Relaxed surfaces of MgMnGe3O8 (P63mc)

Miller indices refer to the conventional cell with roughly a = 5.8 Å, c = 9.6 Å. A slab's termination, or an adsorbate's site, needn't be the most stable one. Unless it was free, the lattice is the bulk crystal's, which may come from another functional.

A (0001) slab (24 Ge, 8 Mg, 8 Mn and 64 O atoms), relaxed in r2SCAN+U with the first 52 atoms held:
104
Lattice="5.7677 0 0 0 9.99 0 0 0 32.5292" pbc="T T F"
Mn 0 3.33 11.971
Mn 2.884 8.325 11.971
O 2.884 1.665 12.975
O 0 6.66 12.975
O 0 1.569 13.092
O 1.525 4.21 13.092
O 4.243 4.21 13.092
O 2.884 6.564 13.092
O 1.359 9.205 13.092
O 4.409 9.205 13.092
Ge 1.408 0.813 14.037
Ge 4.359 0.813 14.037
Ge 2.884 3.369 14.037
Ge 1.475 5.808 14.037
Ge 4.292 5.808 14.037
Ge 0 8.364 14.037
O 0 0 15.075
O 2.884 0.172 15.084
O 1.591 2.411 15.084
O 4.177 2.411 15.084
O 2.884 4.995 15.075
O 0 5.167 15.084
O 1.293 7.406 15.084
O 4.475 7.406 15.084
Mg 0 3.33 15.747
Mg 2.884 8.325 15.747
Mn 2.884 1.665 16.783
Mn 0 6.66 16.783
O 0 3.33 17.786
O 2.884 8.325 17.786
O 1.359 0.785 17.903
O 4.409 0.785 17.903
O 2.884 3.426 17.903
O 1.525 5.78 17.903
O 4.243 5.78 17.903
O 0 8.421 17.903
Ge 0 1.626 18.848
Ge 1.475 4.182 18.848
Ge 4.292 4.182 18.848
Ge 2.884 6.621 18.848
Ge 1.408 9.177 18.848
Ge 4.359 9.177 18.848
O 0 0 19.886
O 1.293 2.584 19.895
O 4.475 2.584 19.895
O 0 4.823 19.895
O 2.884 4.995 19.886
O 1.591 7.579 19.895
O 4.177 7.579 19.895
O 2.884 9.818 19.895
Mg 2.884 1.665 20.558
Mg 0 6.66 20.558
Mn 2.884 1.665 7.375
Mn 0 6.66 7.375
O 1.337 0.772 8.191
O 4.431 0.772 8.191
O 0 3.33 8.199
O 2.884 3.451 8.191
O 1.547 5.767 8.191
O 4.221 5.767 8.191
O 2.884 8.325 8.199
O 0 8.446 8.191
Ge 0 1.655 9.18
Ge 1.451 4.168 9.18
Ge 4.317 4.168 9.18
Ge 2.884 6.65 9.18
Ge 1.433 9.163 9.18
Ge 4.335 9.163 9.18
O 0 0 10.176
O 1.317 2.57 10.242
O 4.451 2.57 10.242
O 0 4.851 10.242
O 2.884 4.995 10.176
O 1.567 7.565 10.242
O 4.201 7.565 10.242
O 2.884 9.846 10.242
Mg 2.884 1.665 10.984
Mg 0 6.66 10.984
Mn 0 3.305 21.568
Mn 2.884 8.3 21.568
O 2.884 1.613 22.539
O 0 6.608 22.539
O 0 1.552 22.731
O 1.491 4.129 22.721
O 4.277 4.129 22.721
O 2.884 6.547 22.731
O 1.393 9.124 22.721
O 4.374 9.124 22.721
Ge 1.438 0.774 23.709
Ge 4.33 0.774 23.709
Ge 2.884 3.268 23.718
Ge 1.446 5.769 23.709
Ge 4.322 5.769 23.709
Ge 0 8.263 23.718
Mg 0 3.268 24.446
Mg 2.884 8.263 24.446
O 2.884 0.129 24.654
O 1.605 2.343 24.667
O 4.163 2.343 24.667
O 2.884 4.93 24.667
O 0 5.124 24.654
O 1.279 7.338 24.667
O 4.489 7.338 24.667
O 0 9.925 24.667

A (11-20) slab (24 Ge, 8 Mg, 8 Mn and 64 O atoms), relaxed in r2SCAN+U:
104
Lattice="9.6226 0 0 0 9.99 0 0 0 26.1537" pbc="T T F"
O 3.533 2.164 7.044
O 8.344 7.826 7.044
O 6.832 0.77 7.267
O 2.02 9.22 7.267
Ge 2.633 0.878 7.652
Ge 7.444 9.112 7.652
Mg 4.105 3.33 8.586
Mg 8.917 6.66 8.586
O 1.41 1.645 8.772
O 6.11 3.104 8.828
Mn 0.273 3.357 8.832
O 8.438 4.761 8.772
O 3.627 5.229 8.772
Mn 5.084 6.633 8.832
O 1.298 6.886 8.828
O 6.222 8.345 8.772
Ge 6.99 1.513 8.924
Ge 2.179 8.477 8.924
O 3.458 0.102 9.09
O 8.269 9.888 9.09
O 8.287 2.423 9.877
O 3.476 7.567 9.877
Ge 7.224 4.138 10
Ge 2.413 5.852 10
O 6.122 0.61 10.207
O 1.484 4.273 10.169
O 6.295 5.717 10.169
O 1.31 9.38 10.207
Ge 2.356 0.941 10.331
Ge 7.167 9.049 10.331
O 3.422 2.498 10.357
O 8.233 7.492 10.357
O 6.345 3.318 11.508
O 1.534 6.672 11.508
Mg 8.893 1.576 11.582
Ge 2.424 3.492 11.611
O 8.254 4.907 11.576
O 3.443 5.083 11.576
Ge 7.235 6.498 11.611
Mg 4.081 8.414 11.582
Mn 5.112 1.689 11.734
O 1.299 1.778 11.682
O 6.11 8.212 11.682
Mn 0.301 8.301 11.734
O 3.396 0.252 11.755
O 8.207 9.738 11.755
Ge 7.218 4.079 12.915
O 1.412 4.32 12.914
O 6.223 5.67 12.914
Ge 2.407 5.911 12.915
O 3.436 2.519 12.959
O 8.247 7.471 12.959
O 6.223 0.674 13.238
Ge 2.407 0.916 13.237
O 8.247 2.476 13.193
O 3.435 7.514 13.193
Ge 7.219 9.074 13.237
O 1.412 9.316 13.238
Mn 0.3 3.306 14.418
O 8.206 4.743 14.398
O 3.395 5.247 14.398
Mn 5.112 6.684 14.418
Ge 7.234 1.503 14.542
O 6.109 3.217 14.471
O 1.298 6.773 14.471
Ge 2.423 8.487 14.542
O 3.442 0.088 14.578
O 1.533 1.677 14.644
Mg 4.081 3.419 14.571
Mg 8.892 6.571 14.571
O 6.344 8.313 14.644
O 8.253 9.902 14.578
O 8.232 2.497 15.796
Ge 7.166 4.055 15.821
Ge 2.354 5.935 15.821
O 3.42 7.493 15.796
O 1.308 4.385 15.945
O 6.119 5.605 15.945
O 6.293 0.722 15.984
O 1.482 9.268 15.984
Ge 2.411 0.857 16.153
Ge 7.222 9.133 16.153
O 3.473 2.572 16.276
O 8.285 7.418 16.276
O 8.266 4.893 17.064
O 3.455 5.097 17.064
Ge 2.176 3.482 17.229
Ge 6.987 6.508 17.229
Mn 5.081 1.637 17.32
O 1.296 1.891 17.325
O 6.107 8.099 17.325
Mn 0.27 8.353 17.32
O 3.624 0.234 17.381
O 6.219 3.35 17.38
O 1.407 6.64 17.38
O 8.435 9.756 17.381
Mg 8.914 1.665 17.567
Mg 4.102 8.325 17.567
Ge 7.44 4.117 18.5
Ge 2.628 5.873 18.5
O 2.015 4.225 18.886
O 6.827 5.765 18.886
O 8.34 2.83 19.109
O 3.528 7.16 19.109

A (11-22) slab (36 Ge, 12 Mg, 12 Mn and 96 O atoms, net moment 0.9 μB), relaxed in r2SCAN+U with the first 76 atoms held:
156
Lattice="9.99 0 0 0 11.2188 0 0 0 29.8314" pbc="T T F"
Ge 8.364 3.856 11.569
Ge 6.621 9.465 11.569
O 0 2.966 12.102
O 5.167 2.958 12.107
O 4.995 8.575 12.102
O 9.818 8.568 12.107
O 9.205 5.365 12.249
O 5.78 10.975 12.249
Mg 3.33 2.389 12.448
O 4.21 5.45 12.391
Mg 1.665 7.999 12.448
O 0.785 11.06 12.391
Ge 0.813 4.58 12.777
Ge 5.808 4.614 12.835
Ge 4.182 10.189 12.777
Ge 9.177 10.224 12.835
Mn 6.66 1.501 12.981
Mn 8.325 7.11 12.981
O 7.406 3.623 13.216
O 7.579 9.232 13.216
O 3.33 0.64 13.497
O 2.411 3.776 13.472
O 1.665 6.249 13.497
O 2.584 9.386 13.472
O 8.421 0.54 13.557
O 6.564 6.149 13.557
Ge 3.369 5.338 14.043
Ge 1.626 10.948 14.043
O 0.172 4.441 14.581
O 4.995 4.449 14.576
O 0 10.058 14.576
O 4.823 10.05 14.581
O 0.785 1.238 14.722
O 4.21 6.848 14.722
O 5.78 1.324 14.865
Mg 8.325 3.872 14.922
O 9.205 6.933 14.865
Mg 6.66 9.482 14.922
Ge 4.182 0.488 15.308
Ge 9.177 0.453 15.251
Ge 0.813 6.097 15.308
Ge 5.808 6.063 15.251
Mn 1.665 2.984 15.454
Mn 3.33 8.593 15.454
O 2.411 5.105 15.69
O 2.584 10.715 15.69
O 7.406 5.259 15.945
O 7.579 10.868 15.945
O 3.426 2.022 16.03
O 8.325 2.122 15.97
O 1.569 7.632 16.03
O 6.66 7.732 15.97
Ge 6.621 1.212 16.516
Ge 8.364 6.821 16.516
O 4.995 0.322 17.05
O 0 5.931 17.05
O 9.818 0.314 17.054
O 5.167 5.923 17.054
O 5.78 2.721 17.196
O 9.205 8.33 17.196
O 0.785 2.806 17.338
O 4.21 8.416 17.338
Mg 3.33 5.355 17.395
Mg 1.665 10.964 17.395
Ge 4.182 1.936 17.724
Ge 0.813 7.545 17.724
Ge 9.177 1.97 17.782
Ge 5.808 7.58 17.782
Mn 6.66 4.466 17.928
Mn 8.325 10.076 17.928
O 7.579 0.979 18.163
O 7.406 6.588 18.163
O 2.584 1.132 18.419
O 3.33 3.605 18.444
O 2.411 6.741 18.419
O 1.665 9.215 18.444
O 5.217 10.794 7.339
O 4.301 2.156 7.492
O 9.622 5.253 7.485
O 0.775 7.658 7.499
Mg 3.422 10.433 7.838
Mg 1.455 4.889 7.928
Ge 5.662 1.158 8.067
Ge 9.206 6.985 8.126
Mn 6.817 9.8 8.131
O 7.342 0.66 8.283
Mn 8.187 4.374 8.33
O 7.554 6.19 8.327
O 8.401 8.659 8.565
O 1.761 3.177 8.702
O 6.688 3.398 8.702
O 3.229 8.768 8.706
O 2.608 0.561 8.856
O 2.435 6.142 8.898
Ge 3.329 2.257 9.1
Ge 1.688 7.826 9.118
O 0.766 9.416 9.736
O 5.098 1.451 9.789
O 4.213 3.821 9.764
O 9.912 7.018 9.828
Mg 8.352 0.927 9.934
O 9.23 3.789 9.866
O 5.765 9.424 9.892
O 0.248 1.226 10.014
Mg 6.592 6.524 9.998
O 4.739 6.85 10.028
Ge 5.823 3.104 10.29
Ge 4.141 8.565 10.346
Ge 9.184 8.675 10.316
Ge 0.883 2.925 10.356
Mn 1.687 0.018 10.485
Mn 3.321 5.632 10.508
O 2.466 2.054 10.837
O 2.538 7.675 10.845
O 7.418 2.279 11.045
O 7.581 7.88 11.041
O 8.291 10.352 11.005
O 1.646 4.623 11.1
O 6.702 4.779 11.072
O 3.339 10.246 11.099
O 8.415 3.554 18.35
O 6.57 9.163 18.35
Ge 1.624 2.7 19.051
Ge 3.371 8.31 19.052
O 4.834 1.76 19.512
O 9.935 1.904 19.519
O 0.161 7.369 19.512
O 5.05 7.513 19.519
O 5.726 4.31 19.708
O 9.26 9.919 19.709
O 0.785 4.245 19.841
O 4.21 9.854 19.841
Mg 6.717 1.333 19.964
Ge 9.092 3.631 20.014
Mg 8.268 6.942 19.964
Ge 5.893 9.241 20.014
Ge 4.135 3.39 20.307
Ge 0.86 8.999 20.308
Mn 3.136 0.385 20.39
Mn 1.859 5.995 20.39
O 2.572 2.419 20.622
O 2.423 8.029 20.622
O 8.257 5.119 20.67
O 6.729 10.728 20.67
O 7.756 2.758 20.966
O 7.229 8.367 20.966
O 3.486 4.941 21.073
O 1.509 10.55 21.073
Ge 6.676 4.24 21.248
Ge 8.309 9.85 21.248
O 5.123 3.139 21.861
O 9.862 8.748 21.861
O 6.127 5.378 22.444
O 8.859 10.986 22.444
Ge 4.398 4.752 22.822
Ge 0.597 10.361 22.823

A (10-10) slab (24 Ge, 8 Mg, 8 Mn and 64 O atoms), relaxed in r2SCAN+U:
104
Lattice="5.7677 0 0 0 9.6226 0 0 0 34.3" pbc="T T F"
O 0 3.157 7.123
O 2.884 3.344 7.177
Ge 1.498 2.514 8.024
Ge 4.27 2.514 8.024
O 1.45 6.535 8.004
O 4.317 6.535 8.004
O 2.884 1.303 8.479
Mn 0 5.108 8.499
Mg 0 7.773 8.761
O 0 1.416 8.858
Ge 2.884 7.088 8.87
O 1.305 3.539 9.538
O 4.463 3.539 9.538
O 1.613 8.326 9.786
O 4.155 8.326 9.786
Mn 2.884 0.34 10.409
Ge 0 2.37 10.504
Mg 2.884 4.179 10.519
O 0 6.4 10.5
O 2.884 6.172 10.559
O 1.399 1.518 11.34
O 4.369 1.518 11.34
Ge 1.408 7.298 11.371
Ge 4.36 7.298 11.371
O 2.884 8.309 12.031
O 0 3.468 12.115
O 0 8.308 12.201
O 2.884 3.506 12.331
Ge 1.409 2.452 12.949
Ge 4.358 2.452 12.949
O 1.344 6.303 12.937
O 4.424 6.303 12.937
O 0 1.496 13.694
O 2.884 1.393 13.812
Mn 2.884 5.203 13.821
Ge 0 7.249 13.801
Mg 2.884 8.985 13.85
O 1.586 3.494 14.553
O 4.181 3.494 14.553
O 1.295 8.297 14.755
O 4.473 8.297 14.755
Mn 0 0.379 15.472
Ge 2.884 2.449 15.506
Mg 0 4.155 15.478
O 0 6.191 15.498
O 2.884 6.307 15.594
O 1.525 1.499 16.349
O 4.242 1.499 16.349
Ge 1.476 7.254 16.352
Ge 4.292 7.254 16.352
O 0 8.3 16.988
O 2.884 3.481 17.135
O 2.884 8.293 17.165
O 0 3.489 17.312
Ge 1.476 2.443 17.948
Ge 4.292 2.443 17.948
O 1.525 6.311 17.951
O 4.242 6.311 17.951
O 2.884 1.496 18.706
O 0 1.38 18.802
Mn 0 5.191 18.828
Ge 2.884 7.26 18.794
Mg 0 8.966 18.822
O 1.295 3.486 19.545
O 4.473 3.486 19.545
O 1.586 8.306 19.747
O 4.181 8.306 19.747
Mn 2.884 0.392 20.479
Ge 0 2.438 20.499
Mg 2.884 4.173 20.45
O 2.884 6.204 20.489
O 0 6.307 20.606
O 1.344 1.491 21.363
O 4.424 1.491 21.363
Ge 1.409 7.263 21.351
Ge 4.358 7.263 21.351
O 2.884 8.317 21.969
O 0 3.497 22.099
O 0 8.279 22.185
O 2.884 3.498 22.269
Ge 1.408 2.486 22.929
Ge 4.36 2.486 22.929
O 1.399 6.329 22.96
O 4.369 6.329 22.96
O 2.884 1.361 23.741
O 0 1.588 23.8
Ge 0 7.182 23.796
Mg 2.884 8.99 23.781
Mn 2.884 5.151 23.891
O 1.613 3.514 24.514
O 4.155 3.514 24.514
O 1.305 8.35 24.762
O 4.463 8.35 24.762
Ge 2.884 2.277 25.43
O 0 6.227 25.442
Mg 0 2.961 25.539
Mn 0 0.296 25.801
O 2.884 6.114 25.821
O 1.45 1.724 26.296
O 4.317 1.724 26.296
Ge 1.498 7.326 26.276
Ge 4.27 7.326 26.276
O 2.884 8.155 27.123
O 0 7.968 27.177
